Relaxed surfaces of CsNiGe2Te6 (P312)

Miller indices refer to the conventional cell with roughly a = 6.8 Å, c = 9.1 Å. A slab's termination, or an adsorbate's site, needn't be the most stable one. Unless it was free, the lattice is the bulk crystal's, which may come from another functional.

A (0001) slab (4 Cs, 8 Ge, 4 Ni and 24 Te atoms), relaxed in r2SCAN+rVV10:
40
Lattice="6.6392 0 0 0 11.4994 0 0 0 35.0406" pbc="T T F"
Cs 3.343 9.568 8.491
Te 4.61 0.068 11.25
Te 1.025 1.778 11.231
Te 4.336 3.991 11.249
Te 0.956 9.712 11.244
Te 1.284 5.741 11.258
Te 4.367 7.464 11.273
Ni 0.002 0.012 12.831
Ge 3.299 1.952 12.821
Ge 6.628 3.829 12.846
Ge 3.327 9.587 12.846
Ni 3.314 5.739 12.862
Ge 0.016 7.633 12.871
Te 2.035 0.041 14.413
Te 5.595 1.744 14.436
Te 2.289 7.51 14.444
Te 5.645 9.729 14.424
Te 2.319 3.971 14.452
Te 5.35 5.757 14.459
Cs 6.629 3.836 17.53
Cs 3.33 9.586 17.511
Te 4.609 0.008 20.581
Te 1.03 1.76 20.597
Te 4.314 3.98 20.616
Te 1.284 5.79 20.628
Te 4.364 7.494 20.605
Te 1.001 9.721 20.588
Ge 3.303 1.883 22.169
Ge 6.632 3.837 22.195
Ni 3.317 5.761 22.209
Ge 0.021 7.701 22.219
Ge 3.33 9.579 22.194
Ni 0.006 11.489 22.179
Te 5.592 1.714 23.768
Te 2.363 3.962 23.797
Te 5.349 5.817 23.791
Te 2.295 7.528 23.81
Te 5.623 9.74 23.792
Te 2.035 11.491 23.782
Cs 6.616 3.818 26.55

A (10-11) slab (6 Cs, 12 Ge, 6 Ni and 36 Te atoms), relaxed in r2SCAN+rVV10 with the first 24 atoms held:
60
Lattice="11.4514 0 0 -3.8492 12.7082 0 0 0 31.0647" pbc="T T F"
Te 3.871 5.679 12.859
Te 1.947 12.033 12.859
Te -0.215 5.785 13.085
Te -2.139 12.139 13.085
Ge 1.828 4.022 13.776
Ge -0.096 10.376 13.776
Te -0.045 2.111 14.55
Te -1.969 8.465 14.55
Cs 7.554 2.288 14.592
Cs 5.629 8.642 14.592
Te 3.701 2.208 14.755
Te 1.777 8.562 14.755
Ni 1.828 0.554 15.408
Ni -0.096 6.908 15.408
Te 9.455 5.295 16.083
Te 7.53 11.649 16.083
Te 1.804 5.359 16.22
Te -0.121 11.713 16.22
Ge -0.096 3.439 17.039
Ge -2.021 9.793 17.039
Te 1.947 1.627 17.753
Te 0.022 7.982 17.753
Te 9.312 1.734 17.98
Te 7.388 8.088 17.98
Te 4.149 3.777 8.036
Ge 3.986 8.057 8.916
Ge 5.251 1.662 9.034
Te 3.209 12.467 8.963
Te 2.06 6.237 9.532
Te -0.317 12.486 9.654
Cs 9.459 6.221 9.794
Cs 10.689 0.011 10.316
Te 5.611 6.566 10.438
Ni 1.676 11.114 10.449
Ni 3.846 4.613 10.509
Te -0.053 9.354 11.069
Te 3.657 9.66 11.072
Te 1.892 3.001 11.152
Te 5.665 2.952 11.29
Ge 1.79 7.536 12.112
Ge 3.699 1.114 12.218
Ge 9.412 6.385 18.621
Ge 7.486 12.705 18.684
Te 7.549 4.363 19.109
Te 5.406 10.905 19.429
Te -0.012 4.579 19.611
Cs 1.647 11.238 19.643
Cs 3.768 4.33 19.749
Te -2.19 10.701 19.825
Ni 9.371 2.96 20.226
Ni 7.276 9.136 20.265
Te 5.219 7.789 21.021
Te -0.368 1.319 21.208
Te 7.18 1.888 21.22
Ge 6.839 5.81 21.3
Te 9.002 7.275 21.417
Ge 5.58 12.049 21.898
Te -1.335 4.498 22.119
Te 7.787 10.555 22.331
Te 6.321 3.823 22.973

A (3-1-23) slab (6 Cs, 12 Ge, 6 Ni and 36 Te atoms), relaxed in r2SCAN+rVV10 with the first 22 atoms held:
60
Lattice="11.4514 0 0 -1.9246 17.4599 0 0 0 26.8908" pbc="T T F"
Ge 5.678 14.511 11.575
Te 7.72 12.572 11.753
Te 3.635 12.61 12
Ge 5.678 10.724 12.169
Te 3.805 8.673 12.376
Cs -0.048 8.831 12.466
Te 7.55 8.708 12.6
Ni 5.678 6.937 12.763
Te 3.777 5.199 12.959
Te 7.578 5.223 13.108
Ge 5.678 3.15 13.357
Te 7.72 1.211 13.534
Te 3.635 1.25 13.781
Ge 3.753 16.823 13.95
Te 1.88 14.772 14.157
Cs 9.479 14.93 14.247
Te 5.626 14.807 14.382
Ni 3.753 13.037 14.544
Te 1.853 11.299 14.74
Te 5.653 11.322 14.89
Ge 3.753 9.25 15.138
Te 5.796 7.31 15.316
Te -0.721 17.419 8.36
Te 6.273 17.027 8.479
Te 8.462 10.156 8.646
Te 9.272 13.692 8.657
Te 5.535 14.148 8.815
Cs 1.581 14.397 9.083
Ge 8.727 16.166 9.115
Ni 7.309 12.322 9.248
Te 5.181 11.074 9.347
Te 9.438 6.289 9.472
Ge 7.649 8.12 10.013
Te 6.293 2.642 10.162
Te 5.474 6.683 10.164
Cs 2.326 2.802 10.401
Ge 8.214 4.33 10.719
Te 9.896 2.38 10.836
Ni 7.894 0.74 10.944
Te 3.807 16.763 11.202
Te 7.79 16.504 11.589
Te 1.745 7.333 15.449
Ge 3.797 5.444 15.754
Cs 9.577 3.507 15.959
Te 5.608 3.291 16.17
Te 1.931 3.414 16.219
Ni 3.699 1.617 16.278
Ge 1.559 15.633 16.649
Te 1.748 0.085 16.816
Te 4.616 13.823 16.864
Te 3.515 17.305 16.955
Ge 1.576 11.388 17.336
Ni 1.812 7.941 17.937
Cs 7.397 9.705 17.91
Te -0.123 9.59 18.01
Te 0.133 6.101 18.078
Te 3.488 9.837 18.206
Te 0.913 13.714 18.296
Te 3.721 6.335 18.507
Ge 1.945 4.285 18.811

A (3-1-24) slab (7 Cs, 14 Ge, 7 Ni and 42 Te atoms), relaxed in r2SCAN+rVV10 with the first 23 atoms held:
70
Lattice="14.8085 0 0 5.8787 15.1265 0 0 0 27.8323" pbc="T T F"
Te 10.733 4.572 12.226
Ni 11.757 6.941 12.322
Te 12.74 9.326 12.449
Ge 13.246 3.448 12.852
Te 14.138 6.126 12.902
Cs 16.185 11.012 12.852
Te 12.132 0.857 12.96
Te 1.06 2.498 13.282
Te 4.933 12.438 13.296
Ge 20.613 15.083 13.382
Te 6.269 9.221 13.816
Ni 7.293 11.59 13.912
Te 8.275 13.975 14.039
Cs 5.841 0.534 14.442
Ge 8.781 8.098 14.442
Te 9.673 10.775 14.492
Te 7.667 5.506 14.55
Te 9.397 1.961 14.886
Te 11.404 7.147 14.872
Ge 10.269 4.605 14.972
Te 16.612 13.87 15.406
Ni 11.757 1.113 15.502
Te 12.74 3.498 15.629
Te 2.463 2.797 8.31
Te 9.454 13.623 8.554
Te 6.813 0.194 8.671
Te 11.181 10.511 8.853
Ge 4.374 0.956 9.088
Te 15.401 8.238 9.304
Ni 11.815 12.977 9.268
Cs 10.365 1.498 9.678
Te 11.815 6.646 9.743
Te 14.218 12.33 9.726
Ge 13.461 9.836 9.95
Te 13.933 3.028 10.02
Te 2.39 4.767 10.216
Ge 14.362 5.87 10.222
Te 0.382 0.051 10.532
Ni 1.507 2.371 10.738
Cs 5.858 6.19 11.314
Te 7.601 11.304 11.323
Ge 8.659 13.822 11.3
Te 3.81 1.551 11.563
Te 9.407 7.734 11.676
Ge 10.243 10.426 11.76
Te 11.268 13 11.779
Te 17.94 9.704 15.851
Ge 19.121 12.665 15.928
Te 14.14 0.255 16.064
Cs 15.773 6.08 16.322
Te 4.791 6.72 16.447
Te 7.053 11.865 16.48
Ge 6.002 9.379 16.647
Te 15.355 10.148 16.766
Te 5.843 3.405 16.857
Ni 7.078 5.679 17.106
Ge 8.165 2.352 17.187
Te 8.243 8.01 17.247
Cs 11.649 9.88 17.604
Te 9.291 4.578 17.977
Ge 16.112 14.189 17.979
Te 11.636 1.254 18.106
Te 7.815 0.034 18.361
Ni 17.281 10.082 18.386
Ge 4.429 7.307 19.019
Te 4.848 9.909 19.22
Te 16.768 7.806 19.531
Cs 5.447 13.832 19.507
Te 16.823 12.288 19.556
Te 6.458 5.863 19.651

A (3-1-24) slab (11 Cs, 22 Ge, 11 Ni and 66 Te atoms), relaxed in r2SCAN+rVV10 with the first 23 atoms held:
110
Lattice="14.8085 0 0 5.8787 15.1265 0 0 0 34.1925" pbc="T T F"
Te 16.612 13.87 15.406
Ni 11.757 1.113 15.502
Te 12.74 3.498 15.629
Cs 16.185 5.184 16.032
Ge 19.124 12.747 16.032
Te 14.138 0.298 16.082
Te 18.011 10.156 16.14
Te 4.933 6.61 16.476
Te 6.939 11.797 16.462
Ge 5.804 9.255 16.562
Te 6.269 3.393 16.996
Ni 7.293 5.762 17.092
Te 8.275 8.147 17.219
Ge 8.781 2.27 17.623
Cs 11.72 9.833 17.623
Te 9.673 4.947 17.672
Te 13.546 14.805 17.73
Te 11.404 1.319 18.052
Te 15.276 11.26 18.066
Ge 16.148 13.904 18.153
Te 16.612 8.042 18.586
Ni 17.636 10.411 18.683
Te 18.618 12.796 18.809
Te 2.735 2.957 8.51
Te 9.768 13.737 8.702
Te 11.356 10.63 8.879
Te 15.348 8.166 9.208
Te 7.151 0.295 9.274
Cs 11.235 0.067 9.441
Ge 4.649 1.049 9.354
Ni 12.075 13.034 9.514
Te 11.815 6.432 9.834
Te 14.121 2.904 10.028
Te 14.447 12.26 9.999
Ge 13.536 9.819 10.057
Ge 14.435 5.793 10.168
Te 0.546 0.113 10.532
Te 2.597 4.82 10.485
Ni 1.697 2.421 10.859
Cs 6.851 4.228 10.998
Te 7.625 11.332 11.329
Ge 8.803 13.805 11.447
Ge 10.255 10.391 11.749
Te 3.921 1.56 11.809
Te 9.356 7.662 11.768
Te 11.344 12.928 11.991
Te 10.765 4.542 12.194
Ni 11.732 6.906 12.365
Te 12.785 9.312 12.547
Cs 16.645 10.066 12.552
Te 14.209 6.165 12.807
Ge 13.33 3.449 12.872
Te 12.154 0.9 12.973
Te 4.932 12.444 13.29
Ge 14.752 0.001 13.366
Te 1.119 2.578 13.365
Te 6.271 9.206 13.791
Ni 7.294 11.58 13.908
Te 8.219 13.974 14.172
Te 9.692 10.744 14.443
Te 7.641 5.544 14.549
Ge 8.778 8.103 14.465
Cs 5.901 0.353 14.662
Te 9.384 1.962 14.871
Te 11.399 7.162 14.901
Ge 10.248 4.598 14.977
Cs 7.502 14.676 18.795
Ge 4.318 6.931 19.223
Te 3.226 4.31 19.262
Te 5.212 9.609 19.253
Ge 5.852 3.457 19.746
Te 6.933 6 19.663
Te 4.989 0.752 19.799
Ni 7.42 0.015 20.334
Te 8.355 2.413 20.346
Te 12.183 12.808 20.429
Cs 11.86 3.667 20.813
Ge 14.732 11.505 20.807
Te 15.687 14.312 20.834
Te 13.522 8.99 20.853
Te 15.234 5.334 21.036
Ge 16.097 8.039 21.323
Te 17.333 10.596 21.27
Te 1.679 2.105 21.58
Te 8.456 12.325 21.609
Ni 2.762 4.471 21.807
Te 3.761 6.842 21.985
Te 6.218 13.795 22.306
Ge 4.215 1.012 22.357
Te 10.489 9.995 22.365
Te 5.114 3.609 22.459
Cs 6.898 8.823 22.631
Te 7.3 0.438 22.921
Te 11.605 6.797 22.888
Ge 12.42 13.09 23.046
Ge 13.901 5.699 23.301
Ni 12.785 9.056 23.34
Te 14.148 11.291 23.756
Ni 8.155 13.471 23.847
Cs 17.642 13.325 24.008
Ge 1.002 2.33 24.098
Te 14.947 7.855 24.307
Te 2.458 4.481 24.398
Te 13.434 3.373 24.458
Te 10.48 13.227 24.792
Ge 9.944 10.618 24.859
Te 1.316 0.097 25.414
Te 7.546 11.319 25.465
Te 11.818 9.161 25.776
Cs 4.799 1.783 25.907

A (3-1-24) slab (7 Cs, 14 Ge, 7 Ni and 42 Te atoms), relaxed in r2SCAN+rVV10 with the first 26 atoms held:
70
Lattice="14.8085 0 0 5.8787 15.1265 0 0 0 27.4969" pbc="T T F"
Te 10.733 4.572 11.891
Ni 11.757 6.941 11.987
Te 12.74 9.326 12.113
Ge 13.246 3.448 12.517
Cs 16.185 11.012 12.517
Te 12.132 0.857 12.625
Te 14.138 6.126 12.566
Te 1.06 2.498 12.947
Te 4.933 12.438 12.96
Ge 20.613 15.083 13.047
Te 6.269 9.221 13.481
Ni 7.293 11.59 13.577
Te 8.275 13.975 13.703
Cs 5.841 0.534 14.107
Ge 8.781 8.098 14.107
Te 7.667 5.506 14.215
Te 9.673 10.775 14.157
Te 11.404 7.147 14.537
Te 9.397 1.961 14.55
Ge 10.269 4.605 14.637
Te 16.612 13.87 15.071
Ni 11.757 1.113 15.167
Te 12.74 3.498 15.293
Te 14.138 0.298 15.747
Cs 16.185 5.184 15.697
Ge 19.124 12.747 15.697
Te 9.77 13.653 8.338
Ge 4.803 1.086 8.506
Te 11.292 10.511 8.578
Cs 10.846 0.296 9.121
Te 15.606 8.242 9.08
Ni 12.003 12.866 9.244
Te 11.97 6.731 9.441
Te 14.41 12.154 9.359
Ge 13.559 9.695 9.622
Te 13.755 2.996 9.779
Te 2.118 4.65 9.814
Te 6.837 0.07 9.909
Ge 14.576 5.892 9.94
Te 0.489 0.007 10.203
Ni 1.312 2.372 10.433
Te 3.725 1.743 10.897
Te 7.661 11.462 10.96
Ge 8.787 13.988 10.982
Cs 5.5 6.019 11.117
Te 9.412 7.67 11.274
Ge 10.192 10.367 11.343
Te 11.363 12.891 11.699
Te 18.071 10.148 15.697
Te 4.833 6.814 15.764
Te 6.983 11.883 16.119
Ge 5.854 9.409 16.253
Te 5.721 3.605 16.611
Ni 7.004 5.845 16.759
Te 8.299 8.095 16.874
Ge 9.071 2.167 17.171
Cs 11.914 9.811 17.161
Te 11.552 1.504 17.719
Te 9.133 4.742 17.688
Ge 16.062 13.851 17.722
Te 7.754 0.076 17.948
Te 15.354 11.223 17.941
Ge 3.853 6.43 18.204
Ni 17.637 10.224 18.221
Te 3.63 3.804 18.444
Te 18.687 12.471 18.645
Te 16.661 7.944 18.729
Cs 7.069 14.598 18.839
Te 5.221 9.758 19.002
Te 6.268 6.801 19.131

A (3-1-23) slab (6 Cs, 12 Ge, 6 Ni and 36 Te atoms), relaxed in r2SCAN+rVV10 with the first 23 atoms held:
60
Lattice="11.4514 0 0 -1.9246 17.4599 0 0 0 26.8199" pbc="T T F"
Te 9.502 10.484 11.504
Ge 7.602 8.412 11.753
Te 9.645 6.472 11.93
Te 5.559 6.511 12.177
Ge 7.602 4.625 12.347
Te 5.729 2.573 12.553
Cs 1.876 2.731 12.643
Te 9.475 2.609 12.778
Ni 7.602 0.838 12.94
Te 3.777 16.56 13.136
Te 7.578 16.583 13.286
Ge 5.678 14.511 13.534
Te 7.72 12.572 13.712
Te 3.635 12.61 13.959
Ge 5.678 10.724 14.128
Te 3.805 8.673 14.335
Cs -0.048 8.831 14.425
Te 7.55 8.708 14.559
Ni 5.678 6.937 14.722
Te 3.777 5.199 14.918
Te 7.578 5.223 15.067
Ge 5.678 3.15 15.316
Te 7.72 1.211 15.493
Te -0.604 11.501 7.585
Ge 9.384 13.72 8.168
Te 7.136 12.289 8.628
Te 7.906 8.014 8.659
Cs 4.068 7.691 8.929
Te 10.793 4.054 8.983
Te 0.081 7.566 9.142
Ge 9.938 9.601 9.067
Ni 9.443 6.126 9.417
Te 7.38 4.698 9.617
Te 0.25 0.245 9.895
Ge 9.866 2.024 10.228
Te 7.641 0.58 10.272
Cs 1.835 12.845 10.543
Te 5.731 13.915 10.715
Ge 7.77 16.026 10.694
Te 9.559 13.871 10.9
Ni 7.569 12.202 11.167
Te 5.634 10.492 11.356
Te 3.664 1.168 15.552
Ge 3.821 16.759 15.943
Cs 9.519 14.719 16.168
Te 5.606 14.656 16.331
Te 1.95 14.769 16.337
Ni 3.738 12.949 16.464
Ge 3.556 9.466 16.828
Te 1.832 11.363 17.012
Te 5.522 11.172 17.102
Te 6.443 6.778 17.235
Ge 3.375 5.168 17.526
Te 0.438 17.133 17.757
Ni 3.773 1.715 18.003
Te 1.735 3.231 18.091
Cs 9.257 3.511 18.148
Te 5.392 3.686 18.297
Te 2.742 7.553 18.416
Te 5.931 0.51 18.469
